Relaxed structures from a DFT study of Li on Cu's site at the coherent twin boundary on (111) in Cu (Fm-3m)

They can include metastable forms and reference structures, such as a clean host or a free molecule. Learned potentials proposed many of the starting structures, and made any amorphous part.

A guest at one site (Cu191Li), relaxed in r2SCAN:
192
Lattice="7.5852 -4.3793 0 0 8.7586 0 0 0 33.0426" pbc="T T T"
Cu 5.067 -2.926 2.051
Cu 1.27 -0.733 2.069
Cu 3.795 -0.733 2.059
Cu 6.323 -0.727 2.059
Cu 0 1.466 2.069
Cu 2.518 1.454 2.051
Cu 5.053 1.46 2.059
Cu 3.791 3.646 2.059
Cu 6.316 3.646 2.069
Cu 1.262 3.653 2.059
Cu 2.532 5.839 2.059
Cu 0 5.851 2.051
Cu 6.321 -3.65 4.125
Cu 2.534 -1.463 4.131
Cu 5.058 -1.461 4.122
Cu 1.264 0.73 4.125
Cu 3.791 0.73 4.122
Cu 6.321 0.731 4.122
Cu 0 2.926 4.131
Cu 2.527 2.918 4.122
Cu 5.052 2.917 4.131
Cu 1.264 5.111 4.122
Cu 3.794 5.109 4.122
Cu 0 7.299 4.125
Cu 3.795 -2.191 6.189
Cu 6.321 -2.19 6.187
Cu 0 0 6.188
Cu 2.528 0 6.187
Cu 5.057 0 6.186
Cu 1.264 2.19 6.187
Cu 3.791 2.188 6.189
Cu 6.321 2.19 6.187
Cu 0 4.382 6.189
Cu 2.528 4.379 6.186
Cu 5.057 4.379 6.187
Cu 1.264 6.569 6.187
Cu 5.058 -2.92 8.257
Cu 1.264 -0.73 8.256
Cu 3.792 -0.73 8.256
Cu 6.321 -0.73 8.256
Cu 0 1.46 8.256
Cu 2.528 1.459 8.257
Cu 5.057 1.46 8.256
Cu 1.264 3.649 8.256
Cu 3.793 3.65 8.256
Cu 6.321 3.649 8.256
Cu 0 5.84 8.257
Cu 2.528 5.839 8.256
Cu 3.793 -2.19 10.325
Cu 6.321 -2.19 10.325
Cu 0 0 10.324
Cu 2.528 0 10.325
Cu 5.057 0 10.324
Cu 1.264 2.19 10.325
Cu 3.792 2.189 10.325
Cu 6.321 2.19 10.325
Cu 0 4.38 10.325
Cu 2.528 4.379 10.324
Cu 5.057 4.379 10.325
Cu 1.264 6.569 10.325
Cu 6.321 -3.649 12.388
Cu 2.528 -1.46 12.388
Cu 5.057 -1.46 12.388
Cu 1.264 0.73 12.388
Cu 3.793 0.73 12.388
Cu 6.321 0.73 12.388
Cu 0 2.92 12.388
Cu 2.528 2.92 12.388
Cu 5.057 2.919 12.388
Cu 1.264 5.109 12.388
Cu 3.793 5.109 12.388
Cu 0 7.299 12.388
Cu 5.057 -2.919 14.452
Cu 1.264 -0.73 14.452
Cu 3.793 -0.73 14.452
Cu 6.321 -0.73 14.452
Cu 0 1.46 14.452
Cu 2.529 1.46 14.452
Cu 5.057 1.46 14.452
Cu 1.264 3.65 14.452
Cu 3.792 3.649 14.452
Cu 6.321 3.649 14.452
Cu 0 5.839 14.452
Cu 2.529 5.839 14.452
Cu 3.793 -2.19 16.516
Cu 6.321 -2.19 16.516
Cu 0 0 16.516
Cu 2.528 0 16.516
Cu 5.057 0 16.516
Cu 1.264 2.19 16.516
Cu 3.793 2.19 16.516
Cu 6.321 2.19 16.516
Cu 0 4.379 16.516
Cu 2.528 4.379 16.516
Cu 5.057 4.379 16.516
Cu 1.264 6.569 16.516
Cu 6.321 -3.649 18.58
Cu 2.529 -1.46 18.58
Cu 5.057 -1.46 18.58
Cu 1.264 0.73 18.58
Cu 3.793 0.73 18.58
Cu 6.321 0.73 18.58
Cu 0 2.92 18.58
Cu 2.529 2.92 18.58
Cu 5.057 2.919 18.58
Cu 1.264 5.109 18.58
Cu 3.792 5.109 18.58
Cu 0 7.299 18.58
Cu 5.057 -2.919 20.643
Cu 1.264 -0.73 20.644
Cu 3.793 -0.73 20.644
Cu 6.321 -0.73 20.644
Cu 0 1.46 20.644
Cu 2.528 1.46 20.643
Cu 5.057 1.46 20.644
Cu 1.264 3.649 20.644
Cu 3.793 3.65 20.644
Cu 6.321 3.649 20.644
Cu 0 5.839 20.643
Cu 2.528 5.839 20.644
Cu 3.792 -2.189 22.707
Cu 6.321 -2.19 22.706
Cu 0 0 22.707
Cu 2.528 0 22.706
Cu 5.057 0 22.707
Cu 1.264 2.189 22.706
Cu 3.793 2.19 22.707
Cu 6.321 2.19 22.706
Cu 0 4.379 22.707
Cu 2.528 4.379 22.707
Cu 5.057 4.38 22.706
Cu 1.264 6.569 22.706
Cu 6.321 -3.649 24.776
Cu 2.528 -1.459 24.775
Cu 5.057 -1.46 24.775
Cu 1.264 0.73 24.776
Cu 3.792 0.73 24.775
Cu 6.321 0.73 24.775
Cu 0 2.919 24.775
Cu 2.528 2.919 24.775
Cu 5.058 2.92 24.775
Cu 1.264 5.109 24.775
Cu 3.793 5.109 24.775
Cu 0 7.299 24.776
Cu 3.791 -2.188 26.842
Cu 6.321 -2.19 26.845
Cu 0 0 26.844
Cu 2.528 0 26.845
Cu 5.057 0 26.845
Cu 1.264 2.19 26.845
Cu 3.795 2.191 26.842
Cu 6.321 2.19 26.845
Cu 0 4.377 26.842
Cu 2.528 4.379 26.845
Cu 5.057 4.379 26.845
Cu 1.264 6.569 26.845
Cu 5.052 -2.917 28.901
Cu 1.264 -0.73 28.907
Cu 3.791 -0.73 28.91
Cu 6.321 -0.731 28.91
Cu 0 1.459 28.907
Cu 2.534 1.463 28.901
Cu 5.058 1.461 28.91
Cu 1.264 3.648 28.91
Cu 3.794 3.65 28.91
Cu 6.321 3.65 28.907
Cu 0 5.833 28.901
Cu 2.527 5.84 28.91
Cu 6.316 -3.646 30.963
Cu 2.518 -1.454 30.98
Cu 5.053 -1.46 30.972
Cu 1.27 0.733 30.963
Cu 3.795 0.733 30.972
Cu 6.323 0.727 30.972
Cu 0 2.907 30.98
Cu 2.532 2.92 30.972
Cu 5.067 2.926 30.98
Cu 1.262 5.106 30.972
Cu 3.791 5.112 30.972
Cu 0 7.293 30.963
Cu 3.793 -2.19 33.037
Cu 6.317 -2.182 33.037
Li 0 0 33.037
Cu 2.537 0 33.037
Cu 5.057 0 33.037
Cu 1.269 2.197 33.037
Cu 3.793 2.19 33.037
Cu 6.317 2.182 33.037
Cu 0 4.379 33.037
Cu 2.528 4.379 33.037
Cu 5.048 4.379 33.037
Cu 1.269 6.561 33.037
